Relaxed surfaces of YIr (Pm-3m)

Miller indices refer to the conventional cell with roughly a = 3.4 Å. A slab's termination, or an adsorbate's site, needn't be the most stable one. Unless it was free, the lattice is the bulk crystal's, which may come from another functional.

A (110) slab (10 Ir and 10 Y atoms), relaxed in r2SCAN:
20
Lattice="4.8539 0 0 0 6.7737 0 0 0 25.0077" pbc="T T F"
Y 0 0 7.583
Y 0 3.387 7.583
Ir 2.427 1.693 7.827
Ir 2.427 5.08 7.827
Ir 0 1.693 10.021
Ir 0 5.08 10.021
Y 2.427 0 10.067
Y 2.427 3.387 10.067
Y 0 0 12.504
Ir 2.427 1.693 12.504
Y 0 3.387 12.504
Ir 2.427 5.08 12.504
Y 2.427 0 14.941
Y 2.427 3.387 14.941
Ir 0 1.693 14.987
Ir 0 5.08 14.987
Ir 2.427 1.693 17.181
Ir 2.427 5.08 17.181
Y 0 0 17.425
Y 0 3.387 17.425

A (111) slab (24 Ir and 24 Y atoms), relaxed in r2SCAN with the first 16 atoms held:
48
Lattice="8.3332 0 0 0 9.7077 0 0 0 26.15" pbc="T T F"
Ir 2.716 0 11.595
Ir 6.882 2.427 11.595
Ir 2.716 4.854 11.595
Ir 6.882 7.281 11.595
Y 8.259 0 12.582
Y 4.092 2.427 12.582
Y 8.259 4.854 12.582
Y 4.092 7.281 12.582
Ir 5.469 0 13.568
Ir 1.302 2.427 13.568
Ir 5.469 4.854 13.568
Ir 1.302 7.281 13.568
Y 2.679 0 14.555
Y 6.845 2.427 14.555
Y 2.679 4.854 14.555
Y 6.845 7.281 14.555
Ir 6.873 0.232 7.862
Ir 2.71 7.047 7.861
Ir 0.757 1.639 7.998
Ir 4.923 5.635 8.004
Y 6.59 2.849 8.407
Y 2.416 4.43 8.403
Y 2.935 0.06 8.492
Y 7.099 7.221 8.492
Ir 4.026 2.434 9.748
Ir 8.192 4.848 9.751
Ir 4.346 7.424 9.765
Ir 0.178 9.564 9.764
Y 5.64 0.092 10.49
Y 1.474 7.189 10.489
Y 1.247 2.38 10.63
Y 5.413 4.9 10.632
Ir 4.061 2.433 15.596
Ir 8.228 4.848 15.596
Ir 4.054 7.286 15.605
Ir 8.221 9.703 15.605
Y 5.442 0.004 16.518
Y 1.278 2.425 16.52
Y 5.445 4.855 16.52
Y 1.275 7.277 16.518
Ir 2.651 0.006 17.436
Ir 6.822 2.427 17.435
Ir 2.656 4.853 17.435
Ir 6.818 7.274 17.436
Y 4.059 2.432 18.417
Y 8.225 4.849 18.417
Y 4.055 7.286 18.417
Y 8.221 9.703 18.417

A (211) slab (16 Ir and 16 Y atoms), relaxed in r2SCAN:
32
Lattice="7.6746 0 0 1.5349 7.4368 0 0 0 25.0864" pbc="T T F"
Y 0.044 0.046 7.704
Y 4.649 3.765 7.704
Ir 2.416 1.921 7.957
Ir 7.021 5.64 7.957
Y 4.514 0.544 8.958
Y 1.444 4.263 8.958
Ir 6.778 2.372 9.088
Ir 3.708 6.09 9.088
Ir 3.843 3.125 10.418
Ir 8.447 6.843 10.418
Y 1.534 1.258 10.486
Y 6.139 4.977 10.486
Ir 3.841 0.039 11.831
Y 6.113 1.877 11.813
Ir 8.446 3.757 11.831
Y 3.043 5.595 11.813
Ir 0.764 0.678 13.255
Y 3.096 2.559 13.273
Ir 5.369 4.397 13.255
Y 7.701 6.277 13.273
Y 7.675 3.177 14.601
Y 4.605 6.895 14.601
Ir 5.367 1.31 14.668
Ir 2.297 5.029 14.668
Ir 2.431 2.063 15.998
Ir 7.036 5.782 15.998
Y 0.091 0.173 16.128
Y 4.696 3.891 16.128
Ir 6.794 2.514 17.129
Ir 3.724 6.232 17.129
Y 4.561 0.671 17.382
Y 1.491 4.389 17.382

A (221) slab (20 Ir and 20 Y atoms), relaxed in r2SCAN:
40
Lattice="7.5936 0 0 -3.1026 9.1986 0 0 0 26.7236" pbc="T T F"
Y 3.038 0.95 7.772
Ir 3.948 3.438 8.522
Ir 2.147 8.629 8.499
Y 6.222 1.956 8.717
Y 4.348 6.548 8.786
Ir 0.892 0.182 9.406
Ir -0.96 4.733 9.546
Y -0.014 7.462 9.817
Y 1.515 3.206 9.85
Ir 3.779 1.209 10.503
Ir 2.32 5.88 10.624
Y 2.979 8.686 11.104
Y 4.52 4.016 11.155
Ir -0.756 2.261 11.634
Ir 5.233 6.869 11.587
Y 1.502 0.469 12.166
Y -0.089 5.097 12.241
Ir 2.175 3.281 12.736
Ir 0.636 7.893 12.721
Y 4.481 1.494 13.355
Y 2.949 6.135 13.369
Ir 5.255 4.348 13.988
Ir 3.691 8.934 14.003
Y -0.074 2.531 14.483
Y -1.666 7.159 14.558
Ir 2.197 0.76 15.137
Ir 0.593 5.368 15.09
Y 2.91 3.612 15.569
Y 1.348 8.142 15.62
Ir 5.11 1.748 16.1
Ir 3.651 6.419 16.221
Y 7.444 0.167 16.907
Y 5.915 4.422 16.874
Ir 0.797 2.896 17.177
Ir -1.056 7.447 17.318
Y 3.082 1.081 17.938
Y 1.208 5.673 18.007
Ir 3.483 4.19 18.202
Ir 2.181 8.198 18.225
Y 4.392 6.679 18.953
